Relaxed structures: Fm-3m Al(100) on P-3m1 Pd3P2S8(0001)

15 cells of Al(100) on 3 of Pd3P2S8(0001), with [035] along [1-100]; the film is strained by +3.5% and −0.4% in the plane and −1.4% along its normal. The learned potential PET-MAD placed the film on the substrate, for up to three pairs of terminations. DFT then relaxed up to 6 Å on each side of the interface, with the rest of the substrate held and the rest of the film rigid, and the same atoms of each slab alone.

The interface (Al90P18Pd27S72), relaxed in r2SCAN+rVV10:
207
Lattice="0 11.8874 0 -10.2948 -5.9437 0 0 0 48" pbc="T T F"
S -6.867 -3.965 6.597
S -3.435 1.979 6.597
S -0.004 7.923 6.597
P -6.863 -3.958 8.495
P -3.431 1.985 8.495
P 0 7.929 8.495
S -8.452 -4.874 9.562
S -6.861 -2.127 9.562
S -8.709 1.069 9.565
S -5.021 1.07 9.562
S -1.845 1.069 9.565
S -10.293 3.817 9.562
S -3.429 3.817 9.562
S -5.277 7.013 9.565
S -1.589 7.013 9.562
Pd -8.584 -2.967 10.916
Pd -5.146 -2.968 10.921
Pd -3.435 0 10.918
Pd -8.578 2.976 10.921
Pd -5.152 2.977 10.916
Pd -1.714 2.975 10.921
Pd -6.866 5.944 10.918
Pd -0.003 5.944 10.918
Pd -1.72 8.921 10.916
S -8.71 -1.062 12.269
S -5.019 -1.063 12.274
S -1.847 -1.062 12.269
S -6.862 2.13 12.269
S 0.001 2.13 12.269
S -8.451 4.881 12.274
S -5.279 4.881 12.269
S -1.588 4.881 12.274
S -3.431 8.074 12.269
P -3.432 -1.981 13.332
P -6.863 3.962 13.332
P 0 3.962 13.332
S -6.863 -3.962 13.856
S -3.432 1.981 13.856
S 0 7.925 13.856
S -3.432 -1.981 15.238
S -6.863 3.962 15.238
S 0 3.962 15.238
P -6.863 -3.962 15.762
P -3.432 1.981 15.762
P 0 7.925 15.762
S -8.449 -4.878 16.816
S -6.863 -2.131 16.816
S -8.709 1.065 16.816
S -5.018 1.065 16.816
S -1.845 1.065 16.816
S -3.432 3.813 16.816
S -5.277 7.009 16.816
S -1.586 7.009 16.816
S 0 9.756 16.816
Pd -8.579 -2.972 18.177
Pd -5.147 -2.972 18.177
Pd -3.432 0 18.177
Pd -8.579 2.972 18.177
Pd -5.147 2.972 18.177
Pd -1.716 2.972 18.177
Pd -6.863 5.944 18.177
Pd 0 5.944 18.177
Pd -1.716 8.915 18.177
S -8.709 -1.065 19.539
S -5.018 -1.065 19.539
S -1.845 -1.066 19.539
S -6.863 2.131 19.539
S 0 2.131 19.539
S -8.449 4.878 19.539
S -5.277 4.878 19.539
S -1.586 4.878 19.539
S -3.432 8.075 19.539
P -3.432 -1.981 20.593
P -6.863 3.962 20.593
P 0 3.962 20.593
S -6.863 -3.962 21.117
S -3.432 1.981 21.117
S 0 7.925 21.117
S -3.432 -1.981 22.499
S -6.863 3.962 22.499
S 0 3.962 22.499
P -6.863 -3.962 23.023
P -3.432 1.981 23.023
P 0 7.925 23.023
S -8.468 -4.89 24.05
S -6.885 -2.134 24.078
S -5.002 1.034 24.079
S -8.708 1.069 24.084
S -1.834 1.061 24.08
S -10.28 3.825 24.07
S -3.423 3.806 24.087
S -5.287 6.995 24.073
S -1.598 7.025 24.074
Pd -8.575 -3.015 25.445
Pd -5.175 -2.987 25.431
Pd -5.123 2.934 25.442
Pd -6.891 5.962 25.433
Pd -0.014 5.967 25.438
Pd -3.408 0.01 25.46
Pd -1.731 2.946 25.466
Pd -8.605 2.963 25.46
Pd -1.676 8.921 25.451
S -8.692 -1.078 26.793
S -5.034 -1.062 26.815
S -6.869 2.1 26.84
S -5.269 4.887 26.778
S -1.617 4.884 26.841
S -3.423 8.053 26.791
S -0.001 2.082 26.87
S -8.489 4.896 26.865
S -1.807 10.827 26.876
P -10.292 -1.966 27.774
P -6.853 3.971 27.755
P -3.453 9.88 27.786
S -10.112 -1.432 29.735
S -6.446 4.053 29.727
S -3.916 9.531 29.736
Al -9.609 -5.39 31.47
Al -6.236 -3.404 31.537
Al -8.827 -2.712 31.52
Al -2.615 -1.324 31.519
Al -5.655 -0.58 31.532
Al -2.079 1.351 31.46
Al -7.684 2.828 31.521
Al -1.532 4.072 31.503
Al -4.089 4.869 31.547
Al -3.437 7.517 31.528
Al -0.013 9.668 31.469
Al -8.265 0.194 31.558
Al -4.773 2.044 31.553
Al -6.916 5.856 31.558
Al -0.749 6.956 31.554
Al -4.466 -2.417 33.403
Al -9.996 -0.88 33.42
Al -0.367 2.342 33.437
Al -5.89 3.91 33.414
Al -7.228 -1.633 33.543
Al -0.969 -0.403 33.529
Al -3.79 0.321 33.489
Al -8.604 4.697 33.458
Al -5.155 6.68 33.528
Al -1.754 8.696 33.481
Al -7.921 -4.402 33.599
Al -6.553 1.138 33.552
Al -9.361 1.924 33.564
Al -3.152 3.08 33.565
Al -2.42 5.864 33.567
Al -9.638 -5.411 35.54
Al -6.189 -3.417 35.527
Al -8.959 -2.63 35.497
Al -2.779 -1.455 35.479
Al -5.516 -0.655 35.505
Al -8.277 0.132 35.517
Al -2.083 1.331 35.516
Al -4.833 2.117 35.517
Al -7.57 2.927 35.48
Al -1.39 4.107 35.494
Al -4.159 4.893 35.52
Al -6.902 5.682 35.487
Al -0.715 6.883 35.529
Al -3.454 7.667 35.501
Al -0.031 9.654 35.522
Al -7.921 -4.417 37.51
Al -4.489 -2.435 37.51
Al -7.234 -1.643 37.51
Al -9.98 -0.85 37.51
Al -1.058 -0.454 37.51
Al -3.803 0.338 37.51
Al -6.548 1.131 37.51
Al -9.293 1.923 37.51
Al -0.371 2.32 37.51
Al -3.117 3.112 37.51
Al -5.862 3.905 37.51
Al -8.607 4.697 37.51
Al -2.43 5.886 37.51
Al -5.176 6.678 37.51
Al -1.744 8.659 37.51
Al -9.637 -5.406 39.498
Al -6.205 -3.425 39.498
Al -8.951 -2.633 39.498
Al -2.774 -1.444 39.498
Al -5.519 -0.651 39.498
Al -8.264 0.141 39.498
Al -2.087 1.33 39.498
Al -4.833 2.122 39.498
Al -7.578 2.915 39.498
Al -1.401 4.104 39.498
Al -4.146 4.896 39.498
Al -6.892 5.689 39.498
Al -0.715 6.877 39.498
Al -3.46 7.67 39.498
Al -0.029 9.651 39.498
Al -7.923 -4.417 41.506
Al -4.491 -2.436 41.506
Al -7.236 -1.644 41.506
Al -9.982 -0.851 41.506
Al -1.06 -0.455 41.506
Al -3.805 0.338 41.506
Al -6.55 1.13 41.506
Al -9.295 1.923 41.506
Al -0.373 2.319 41.506
Al -3.118 3.111 41.506
Al -5.864 3.904 41.506
Al -8.609 4.696 41.506
Al -2.432 5.885 41.506
Al -5.177 6.677 41.506
Al -1.746 8.659 41.506

The strained slab of Fm-3m Al(100) alone (Al90), relaxed in r2SCAN+rVV10:
90
Lattice="0 11.8874 0 -10.2948 -5.9437 0 0 0 23.04" pbc="T T F"
Al -9.638 -5.416 6.483
Al -6.206 -3.434 6.483
Al -8.951 -2.642 6.483
Al -2.775 -1.453 6.483
Al -5.52 -0.66 6.484
Al -8.265 0.132 6.483
Al -2.088 1.321 6.483
Al -4.834 2.113 6.483
Al -7.579 2.906 6.483
Al -1.402 4.095 6.482
Al -4.147 4.887 6.483
Al -6.893 5.679 6.483
Al -0.715 6.868 6.483
Al -3.461 7.66 6.483
Al -0.029 9.642 6.483
Al -7.922 -4.425 8.493
Al -4.49 -2.444 8.493
Al -7.235 -1.651 8.493
Al -9.981 -0.859 8.493
Al -1.059 -0.463 8.493
Al -3.804 0.33 8.493
Al -6.549 1.123 8.493
Al -9.295 1.915 8.493
Al -0.372 2.311 8.493
Al -3.118 3.104 8.493
Al -5.863 3.896 8.493
Al -8.608 4.689 8.493
Al -2.431 5.877 8.493
Al -5.177 6.67 8.493
Al -1.745 8.651 8.493
Al -9.638 -5.415 10.51
Al -6.206 -3.434 10.51
Al -8.951 -2.642 10.51
Al -2.774 -1.453 10.51
Al -5.52 -0.661 10.51
Al -8.265 0.132 10.51
Al -2.088 1.321 10.51
Al -4.833 2.113 10.51
Al -7.579 2.906 10.51
Al -1.402 4.094 10.51
Al -4.147 4.887 10.51
Al -6.892 5.679 10.51
Al -0.716 6.868 10.51
Al -3.461 7.66 10.51
Al -0.029 9.642 10.51
Al -7.922 -4.425 12.52
Al -4.49 -2.444 12.52
Al -7.235 -1.651 12.52
Al -9.981 -0.859 12.52
Al -1.058 -0.463 12.52
Al -3.804 0.33 12.52
Al -6.549 1.122 12.52
Al -9.294 1.915 12.52
Al -0.372 2.311 12.52
Al -3.117 3.104 12.52
Al -5.863 3.896 12.52
Al -8.608 4.689 12.52
Al -2.431 5.877 12.52
Al -5.176 6.67 12.52
Al -1.745 8.651 12.52
Al -9.638 -5.415 14.507
Al -6.206 -3.433 14.507
Al -8.951 -2.641 14.507
Al -2.775 -1.452 14.507
Al -5.52 -0.66 14.507
Al -8.265 0.133 14.507
Al -2.088 1.321 14.507
Al -4.834 2.114 14.507
Al -7.579 2.906 14.507
Al -1.402 4.095 14.507
Al -4.147 4.888 14.507
Al -6.893 5.68 14.507
Al -0.716 6.869 14.507
Al -3.461 7.661 14.507
Al -0.029 9.643 14.507
Al -7.923 -4.426 16.516
Al -4.492 -2.445 16.516
Al -7.237 -1.652 16.516
Al -9.982 -0.86 16.516
Al -1.06 -0.463 16.516
Al -3.806 0.329 16.516
Al -6.551 1.122 16.516
Al -9.296 1.914 16.516
Al -0.374 2.31 16.516
Al -3.119 3.103 16.516
Al -5.864 3.895 16.516
Al -8.61 4.688 16.516
Al -2.433 5.877 16.516
Al -5.178 6.669 16.516
Al -1.747 8.65 16.516
